Relaxed crystal structures

Bi2SnO4 (P4mm), relaxed in r2SCAN+rVV10:
{"group": "P4mm", "cell": {"a": 3.602, "c": 9.375}, "sites": [["Bi", "1a", 0, 0, 0], ["Bi", "1b", 0.5, 0.5, 0.3228], ["Sn", "1a", 0, 0, 0.5952], ["O", "1a", 0, 0, 0.2195], ["O", "1b", 0.5, 0.5, 1.004], ["O", "2c", 0.5, 0, 0.4725]]}

Bi2SnO4 (P21), relaxed in r2SCAN+rVV10:
{"group": "P2_1", "cell": {"a": 5.692, "b": 5.642, "c": 8.177, "beta": 111.73}, "sites": [["Bi", "2a", 0.1035, 0.3373, 0.1717], ["Bi", "2a", 0.5468, 0.76, 0.1518], ["Sn", "2a", 0.2462, 0.7098, 0.5303], ["O", "2a", 0.2559, -0.0005, -0.0206], ["O", "2a", 0.2664, 0.5028, -0.0086], ["O", "2a", 0.2125, 0.6985, 0.274], ["O", "2a", 0.0749, 0.381, 0.4791]]}

Bi2SnO4 (P21/c), relaxed in r2SCAN+rVV10:
{"group": "P2_1/c", "cell": {"a": 7.787, "b": 5.634, "c": 5.538, "beta": 101.86}, "sites": [["Sn", "2a", 0, 0, 0], ["Bi", "4e", 0.293, 0.0078, 0.5231], ["O", "4e", 0.2626, 0.0993, 0.12], ["O", "4e", 0.0764, 0.7513, 0.2741]]}

Bi2SnO4 (P1), relaxed in r2SCAN+rVV10:
{"group": "P1", "cell": {"a": 7.579, "b": 7.487, "c": 24.22, "alpha": 84.92, "beta": 93.05, "gamma": 120.07}, "sites": [["Bi", "1a", 0.349, 0.151, 0.064], ["Bi", "1a", 0.896, 0.266, 0.0743], ["Bi", "1a", 0.7765, 0.6998, 0.0724], ["Bi", "1a", 0.6298, 0.3189, 0.2017], ["Bi", "1a", 0.0187, 0.4436, 0.3201], ["Bi", "1a", 0.5547, 0.5154, 0.3318], ["Bi", "1a", 0.4748, -0.0239, 0.333], ["Bi", "1a", 0.3053, 0.5779, 0.4565], ["Bi", "1a", 0.6911, 0.698, 0.5829], ["Bi", "1a", 0.225, 0.7838, 0.5839], ["Bi", "1a", 0.1421, 0.2441, 0.5878], ["Bi", "1a", 0.5097, 0.8521, 0.7189], ["Bi", "1a", 0.0519, 0.382, 0.7194], ["Bi", "1a", 0.5198, 0.3877, 0.718], ["Bi", "1a", 0.2879, 0.0785, 0.8602], ["Bi", "1a", -0.0442, 0.3789, 0.8637], ["Bi", "1a", 0.651, 0.7443, 0.8586], ["Bi", "1a", -0.0304, 0.0401, 0.9383], ["Bi", "1a", 0.3074, 0.7212, 0.9234], ["Bi", "1a", 0.633, 0.3848, 0.9297], ["Sn", "1a", 0.3393, 0.7067, 0.066], ["Sn", "1a", 0.1773, 0.3463, 0.1985], ["Sn", "1a", 0.6799, 0.8455, 0.1979], ["Sn", "1a", 0.176, 0.8416, 0.1983], ["Sn", "1a", 0.0126, -0.0242, 0.3258], ["Sn", "1a", 0.8512, 0.6134, 0.4551], ["Sn", "1a", 0.3525, 0.1117, 0.4543], ["Sn", "1a", 0.8474, 0.1066, 0.4535], ["Sn", "1a", 0.6841, 0.2365, 0.5827], ["Sn", "1a", 1.0026, 0.8347, 0.7119], ["O", "1a", 0.0483, 0.564, 0.0316], ["O", "1a", 0.4896, 0.5795, 0.0303], ["O", "1a", 0.4668, 0.9972, 0.0245], ["O", "1a", 0.6659, 0.3584, 0.0941], ["O", "1a", 0.6045, 0.8117, 0.1147], ["O", "1a", 0.2409, 0.8588, 0.1149], ["O", "1a", 0.1922, 0.4343, 0.116], ["O", "1a", 0.2887, 0.1564, 0.1804], ["O", "1a", 0.8785, 0.1531, 0.1742], ["O", "1a", 0.8796, 0.7505, 0.1734], ["O", "1a", 0.0852, 0.542, 0.2218], ["O", "1a", 0.4824, 0.5323, 0.2159], ["O", "1a", 0.4865, 0.9527, 0.2157], ["O", "1a", 0.7465, 0.8367, 0.2808], ["O", "1a", 0.1604, 0.8683, 0.2817], ["O", "1a", 0.1305, 0.2564, 0.2812], ["O", "1a", 0.6542, 0.3111, 0.2912], ["O", "1a", 0.3271, 0.6223, 0.356], ["O", "1a", 0.2819, 0.0846, 0.37], ["O", "1a", 0.8923, 0.1142, 0.3688], ["O", "1a", 0.8662, 0.6963, 0.3706], ["O", "1a", 0.9628, 0.4235, 0.4369], ["O", "1a", 0.5535, 0.4168, 0.4313], ["O", "1a", 0.5531, 0.0231, 0.4294], ["O", "1a", 0.7585, 0.8087, 0.4759], ["O", "1a", 0.1563, 0.8015, 0.4726], ["O", "1a", 0.1589, 0.2203, 0.4681], ["O", "1a", 0.415, 0.1066, 0.538], ["O", "1a", 0.8261, 0.1335, 0.5361], ["O", "1a", 0.8049, 0.5215, 0.5383], ["O", "1a", 0.3237, 0.5637, 0.5495], ["O", "1a", 0.001, -0.1313, 0.6234], ["O", "1a", 0.9396, 0.3222, 0.6298], ["O", "1a", 0.5957, 0.392, 0.6294], ["O", "1a", 0.523, -0.046, 0.6275], ["O", "1a", 0.6718, 0.7187, 0.689], ["O", "1a", 0.2026, 0.705, 0.6875], ["O", "1a", 0.2752, 0.3809, 0.6666], ["O", "1a", 0.8564, 0.5278, 0.7385], ["O", "1a", 0.3708, 0.5483, 0.7644]]}

Bi2SnO4 (P1), relaxed in r2SCAN+rVV10:
{"group": "P1", "cell": {"a": 7.551, "b": 7.551, "c": 27.201, "alpha": 89.72, "beta": 90.24, "gamma": 119.91}, "sites": [["Bi", "1a", 0.52, 0.04, 0.059], ["Bi", "1a", 1.0036, 0.4622, 0.0604], ["Bi", "1a", 0.5817, 0.5261, 0.0621], ["Bi", "1a", 0.3539, 0.1243, 0.1771], ["Bi", "1a", 0.9117, 0.202, 0.1784], ["Bi", "1a", 0.8346, 0.6803, 0.183], ["Bi", "1a", 0.6773, 0.2935, 0.2898], ["Bi", "1a", 0.0376, 0.4687, 0.401], ["Bi", "1a", 0.5735, 0.5468, 0.4001], ["Bi", "1a", 0.4993, 0.0135, 0.4121], ["Bi", "1a", 0.3494, 0.6273, 0.5176], ["Bi", "1a", 0.7045, 0.8009, 0.629], ["Bi", "1a", 0.2361, 0.8772, 0.6264], ["Bi", "1a", 0.1589, 0.336, 0.6351], ["Bi", "1a", 0.5269, 0.9786, 0.7505], ["Bi", "1a", 0.0644, 0.5121, 0.7535], ["Bi", "1a", 0.385, 0.0071, 0.8771], ["Bi", "1a", 0.0485, 0.3357, 0.8774], ["Bi", "1a", 0.7139, 0.6728, 0.8738], ["Bi", "1a", 0.7184, 0.0019, 0.9384], ["Bi", "1a", 0.0442, 0.6727, 0.9369], ["Bi", "1a", 0.3888, 0.3405, 0.9379], ["Sn", "1a", 0.3672, 0.6721, 0.1782], ["Sn", "1a", 0.2052, 0.3432, 0.293], ["Sn", "1a", 0.7053, 0.8412, 0.2925], ["Sn", "1a", 0.1994, 0.8392, 0.2935], ["Sn", "1a", 0.0346, 0.0052, 0.407], ["Sn", "1a", 0.871, 0.6757, 0.5196], ["Sn", "1a", 0.3727, 0.1748, 0.5199], ["Sn", "1a", 0.8667, 0.1734, 0.5196], ["Sn", "1a", 0.7004, 0.3382, 0.635], ["Sn", "1a", 1.0338, 1.0018, 0.7424], ["Sn", "1a", 0.5314, 0.5129, 0.748], ["O", "1a", 0.7008, 0.3427, 0.0182], ["O", "1a", 0.4141, 0.2255, 0.0894], ["O", "1a", 0.8127, 0.1693, 0.0903], ["O", "1a", 0.8723, 0.6221, 0.0914], ["O", "1a", 0.023, -0.0104, 0.1595], ["O", "1a", 0.1142, 0.4894, 0.1362], ["O", "1a", 0.5468, 0.5928, 0.1379], ["O", "1a", 0.4397, 0.9251, 0.1354], ["O", "1a", 0.6842, 0.3051, 0.211], ["O", "1a", 0.6335, 0.794, 0.2189], ["O", "1a", 0.2456, 0.8162, 0.2188], ["O", "1a", 0.2239, 0.408, 0.2195], ["O", "1a", 0.3137, 0.1476, 0.2781], ["O", "1a", 0.8993, 0.1465, 0.2778], ["O", "1a", 0.9074, 0.7493, 0.274], ["O", "1a", 0.1094, 0.5451, 0.3144], ["O", "1a", 0.5021, 0.5449, 0.3141], ["O", "1a", 0.5097, 0.9519, 0.3074], ["O", "1a", 0.7691, 0.8592, 0.367], ["O", "1a", 0.1867, 0.8891, 0.3682], ["O", "1a", 0.156, 0.2741, 0.3677], ["O", "1a", 0.6885, 0.3213, 0.3827], ["O", "1a", 0.3561, 0.6447, 0.4371], ["O", "1a", 0.3024, 0.1244, 0.4467], ["O", "1a", 0.9171, 0.1563, 0.4458], ["O", "1a", 0.8849, 0.7378, 0.4462], ["O", "1a", 0.9826, 0.4824, 0.5059], ["O", "1a", 0.5626, 0.4797, 0.5067], ["O", "1a", 0.5741, 0.0826, 0.4994], ["O", "1a", 0.7751, 0.8785, 0.5399], ["O", "1a", 0.1686, 0.8797, 0.5407], ["O", "1a", 0.1759, 0.2847, 0.5355], ["O", "1a", 0.4372, 0.1897, 0.5941], ["O", "1a", 0.8474, 0.2184, 0.595], ["O", "1a", 0.8283, 0.6076, 0.595], ["O", "1a", 0.366, 0.671, 0.6092], ["O", "1a", 0.0369, 0.0058, 0.6667], ["O", "1a", 0.9685, 0.4464, 0.6755], ["O", "1a", 0.5799, 0.4932, 0.6713], ["O", "1a", 0.5411, 0.0634, 0.6736], ["O", "1a", 0.6961, 0.8329, 0.7249], ["O", "1a", 0.1997, 0.8279, 0.7293], ["O", "1a", 0.2154, 0.3531, 0.7236], ["O", "1a", 0.3771, 0.6672, 0.7818]]}

Bi2SnO4 (P1), relaxed in r2SCAN+rVV10:
{"group": "P1", "cell": {"a": 7.603, "b": 7.611, "c": 26.627, "alpha": 94.9, "beta": 84.51, "gamma": 120.35}, "sites": [["Bi", "1a", 0.335, 0.115, 0.178], ["Bi", "1a", 0.8702, 0.1052, 0.1723], ["Bi", "1a", 0.8792, 0.6505, 0.1788], ["Bi", "1a", 0.6825, 0.2831, 0.2838], ["Bi", "1a", -0.0381, 0.4516, 0.405], ["Bi", "1a", 0.5118, 0.5387, 0.3911], ["Bi", "1a", 0.4295, -0.0006, 0.4053], ["Bi", "1a", 0.3044, 0.6514, 0.5153], ["Bi", "1a", 0.5736, 0.8119, 0.6378], ["Bi", "1a", 0.1156, 0.8955, 0.6221], ["Bi", "1a", 0.0358, 0.3561, 0.6339], ["Bi", "1a", 0.943, 1.0375, 0.7498], ["Bi", "1a", 0.1876, 0.0499, 0.8786], ["Bi", "1a", 0.6976, 0.2267, 0.8418], ["Bi", "1a", 0.6505, 0.6607, 0.8503], ["Bi", "1a", 0.1881, 0.6427, 0.8995], ["Bi", "1a", 0.1059, -0.1793, 1.0059], ["Bi", "1a", -0.2457, 0.1633, 0.9818], ["Bi", "1a", 0.4516, 0.5409, 0.9828], ["Bi", "1a", 0.459, -0.1405, 0.0609], ["Bi", "1a", -0.2772, 0.4753, 0.0543], ["Bi", "1a", 0.0921, 0.2068, 0.0434], ["Sn", "1a", 0.1669, 0.3147, 0.2797], ["Sn", "1a", 0.6594, 0.8045, 0.2781], ["Sn", "1a", 0.1701, 0.8096, 0.2802], ["Sn", "1a", -0.0288, -0.0072, 0.3941], ["Sn", "1a", 0.7755, 0.6784, 0.5123], ["Sn", "1a", 0.2691, 0.1749, 0.5131], ["Sn", "1a", 0.7731, 0.1762, 0.5129], ["Sn", "1a", 0.58, 0.3574, 0.6281], ["Sn", "1a", 0.3863, 0.0369, 0.7416], ["Sn", "1a", -0.1161, 0.5395, 0.7448], ["Sn", "1a", 0.3755, 0.5405, 0.747], ["O", "1a", 0.0361, -0.0574, 0.1436], ["O", "1a", 0.6882, 0.275, 0.205], ["O", "1a", 0.6747, 0.7884, 0.2], ["O", "1a", 0.2027, 0.7947, 0.2017], ["O", "1a", 0.1812, 0.303, 0.2009], ["O", "1a", 0.2761, 0.1137, 0.2628], ["O", "1a", 0.8604, 0.1112, 0.265], ["O", "1a", 0.8706, 0.708, 0.2634], ["O", "1a", 0.0534, 0.5079, 0.2914], ["O", "1a", 0.4551, 0.518, 0.2975], ["O", "1a", 0.4702, 0.9224, 0.2923], ["O", "1a", 0.7113, 0.8397, 0.3544], ["O", "1a", 0.1321, 0.8712, 0.3551], ["O", "1a", 0.0982, 0.2553, 0.3553], ["O", "1a", 0.6438, 0.308, 0.382], ["O", "1a", 0.3114, 0.6464, 0.4319], ["O", "1a", 0.2218, 0.1126, 0.4373], ["O", "1a", 0.8447, 0.147, 0.4368], ["O", "1a", 0.8074, 0.731, 0.4354], ["O", "1a", 0.8731, 0.4723, 0.4907], ["O", "1a", 0.4703, 0.4774, 0.498], ["O", "1a", 0.48, 0.0811, 0.4919], ["O", "1a", 0.6568, 0.8736, 0.5267], ["O", "1a", 0.06, 0.8859, 0.5335], ["O", "1a", 0.0758, 0.2902, 0.5286], ["O", "1a", 0.3192, 0.2043, 0.5886], ["O", "1a", 0.7425, 0.2411, 0.5874], ["O", "1a", 0.7097, 0.6184, 0.5881], ["O", "1a", 0.2651, 0.6575, 0.6071], ["O", "1a", -0.0689, 0.0103, 0.6628], ["O", "1a", 0.8386, 0.4845, 0.669], ["O", "1a", 0.459, 0.5125, 0.6708], ["O", "1a", 0.4237, 0.0874, 0.6656], ["O", "1a", 0.4744, 0.8267, 0.7223], ["O", "1a", 0.08, 0.8396, 0.7304], ["O", "1a", 0.0869, 0.4387, 0.7258], ["O", "1a", 0.2733, 0.2354, 0.753], ["O", "1a", 0.6785, 0.2395, 0.7586], ["O", "1a", 0.6739, 0.6387, 0.7641], ["O", "1a", -0.1176, 0.5479, 0.8218], ["O", "1a", 0.3501, 0.5837, 0.8232], ["O", "1a", 0.3648, 0.9999, 0.8175], ["O", "1a", -0.0564, -0.0217, 0.8316], ["O", "1a", 0.5158, 0.3394, 0.8778]]}

Bi2SnO4 (P42/mbc), relaxed in r2SCAN+rVV10:
{"group": "P4_2/mbc", "cell": {"a": 8.575, "c": 6.234}, "sites": [["Sn", "4d", 0, 0.5, 0.25], ["Bi", "8h", 0.1281, 0.1442, 0], ["O", "8h", 0.1066, 0.6236, 0], ["O", "8g", 0.6693, 0.1693, 0.25]]}

Bi2SnO4 (P1), relaxed in r2SCAN+rVV10:
{"group": "P1", "cell": {"a": 7.644, "b": 7.516, "c": 27.01, "alpha": 85.04, "beta": 92.09, "gamma": 119.97}, "sites": [["Bi", "1a", 0.515, 0.03, 0.06], ["Bi", "1a", 0.0182, 0.5129, 0.064], ["Bi", "1a", 0.3478, 0.1159, 0.1755], ["Bi", "1a", 0.8909, 0.1701, 0.1887], ["Bi", "1a", 0.8235, 0.6568, 0.186], ["Bi", "1a", 0.6278, 0.255, 0.295], ["Bi", "1a", 0.0093, 0.3721, 0.4029], ["Bi", "1a", 0.5489, 0.4437, 0.4162], ["Bi", "1a", 0.4658, -0.0902, 0.4155], ["Bi", "1a", 0.2797, 0.5047, 0.5244], ["Bi", "1a", 0.6653, 0.6218, 0.6367], ["Bi", "1a", 0.1999, 0.7076, 0.6395], ["Bi", "1a", 0.1117, 0.1654, 0.6417], ["Bi", "1a", 0.4628, 0.7591, 0.7613], ["Bi", "1a", 0.0091, 0.2915, 0.7595], ["Bi", "1a", 0.4818, 0.3013, 0.7575], ["Bi", "1a", 0.3335, 0.0686, 0.885], ["Bi", "1a", 1.015, 0.3843, 0.8866], ["Bi", "1a", 0.6982, 0.7426, 0.8855], ["Bi", "1a", 1.0141, 0.0381, 0.9546], ["Bi", "1a", 0.3523, 0.7148, 0.9434], ["Bi", "1a", 0.6775, 0.3765, 0.9457], ["Sn", "1a", 0.541, 0.5402, 0.0674], ["Sn", "1a", 0.3554, 0.6495, 0.1796], ["Sn", "1a", 0.1841, 0.2838, 0.2944], ["Sn", "1a", 0.6835, 0.7813, 0.2945], ["Sn", "1a", 0.1813, 0.7776, 0.2938], ["Sn", "1a", 0.0061, -0.0931, 0.4077], ["Sn", "1a", 0.8349, 0.5404, 0.524], ["Sn", "1a", 0.3346, 0.0386, 0.5233], ["Sn", "1a", 0.8299, 0.0322, 0.5223], ["Sn", "1a", 0.6558, 0.158, 0.6381], ["Sn", "1a", -0.0398, 0.7437, 0.7538], ["O", "1a", 0.4238, 0.2278, 0.0822], ["O", "1a", 0.8182, 0.1992, 0.0752], ["O", "1a", 0.8317, 0.618, 0.0835], ["O", "1a", 0.0101, 0.9867, 0.1647], ["O", "1a", 0.0968, 0.5021, 0.1379], ["O", "1a", 0.51, 0.5455, 0.1423], ["O", "1a", 0.4581, 0.9233, 0.1356], ["O", "1a", 0.6523, 0.2881, 0.2143], ["O", "1a", 0.6241, 0.7685, 0.2183], ["O", "1a", 0.2333, 0.7872, 0.2174], ["O", "1a", 0.203, 0.3703, 0.2195], ["O", "1a", 0.2916, 0.0912, 0.278], ["O", "1a", 0.8908, 0.0861, 0.2731], ["O", "1a", 0.8878, 0.6923, 0.2726], ["O", "1a", 0.0922, 0.4794, 0.3141], ["O", "1a", 0.4862, 0.4694, 0.307], ["O", "1a", 0.4884, 0.8874, 0.3074], ["O", "1a", 0.7459, 0.7712, 0.3678], ["O", "1a", 0.1579, 0.8029, 0.3683], ["O", "1a", 0.1301, 0.1903, 0.3684], ["O", "1a", 0.6414, 0.2408, 0.3874], ["O", "1a", 0.2978, 0.5446, 0.4403], ["O", "1a", 0.2682, 0.011, 0.4483], ["O", "1a", 0.884, 0.0441, 0.4468], ["O", "1a", 0.857, 0.6271, 0.4486], ["O", "1a", 0.9443, 0.3486, 0.5089], ["O", "1a", 0.5406, 0.343, 0.5024], ["O", "1a", 0.5376, -0.05, 0.5012], ["O", "1a", 0.7445, 0.7361, 0.5433], ["O", "1a", 0.1377, 0.727, 0.5395], ["O", "1a", 0.1398, 0.1457, 0.5358], ["O", "1a", 0.3936, 0.0316, 0.5978], ["O", "1a", 0.7994, 0.0546, 0.5966], ["O", "1a", 0.7803, 0.4442, 0.5984], ["O", "1a", 0.2965, 0.4895, 0.6125], ["O", "1a", -0.036, 0.7874, 0.6758], ["O", "1a", 0.9075, 0.2419, 0.6799], ["O", "1a", 0.5639, 0.3142, 0.6791], ["O", "1a", 0.4897, -0.1223, 0.6795], ["O", "1a", 0.6295, 0.6316, 0.7346], ["O", "1a", 0.1644, 0.6146, 0.731], ["O", "1a", 0.2301, 0.2784, 0.7144], ["O", "1a", 0.8145, 0.4366, 0.7764], ["O", "1a", 0.32, 0.456, 0.8016]]}

Bi2SnO4 (P-1), relaxed in r2SCAN+rVV10:
{"group": "P-1", "cell": {"a": 4.584, "b": 5.838, "c": 27.227, "alpha": 92.13, "beta": 90.33, "gamma": 90.7}, "sites": [["Bi", "2i", 0.0006, 0.4188, 0.4467], ["Bi", "2i", 0.0021, 0.1076, 0.3168], ["Bi", "2i", 0.0093, 0.6527, 0.2041], ["Bi", "2i", 0.471, 0.6573, 0.3274], ["Bi", "2i", 0.4826, 0.1567, 0.2044], ["Bi", "2i", 0.4959, 0.0619, 0.4467], ["Sn", "1a", 0, 0, 0], ["Sn", "1e", 0.5, 0.5, 0], ["Sn", "2i", 0.0061, 0.6764, 0.9022], ["Sn", "2i", 0.4929, 0.1765, 0.9019], ["O", "2i", 0.007, 0.7578, 0.3315], ["O", "2i", 0.0359, 0.0597, 0.2427], ["O", "2i", 0.204, 0.3939, 0.8707], ["O", "2i", 0.2062, 0.7157, 0.9695], ["O", "2i", 0.2043, 0.0362, 0.0681], ["O", "2i", 0.2033, 0.363, 0.1649], ["O", "2i", 0.2897, 0.8957, 0.8694], ["O", "2i", 0.2938, 0.214, 0.9692], ["O", "2i", 0.2966, 0.5362, 0.0672], ["O", "2i", 0.3154, 0.8489, 0.1671], ["O", "2i", 0.4186, 0.5531, 0.2554], ["O", "2i", 0.4843, 0.9853, 0.6836]]}
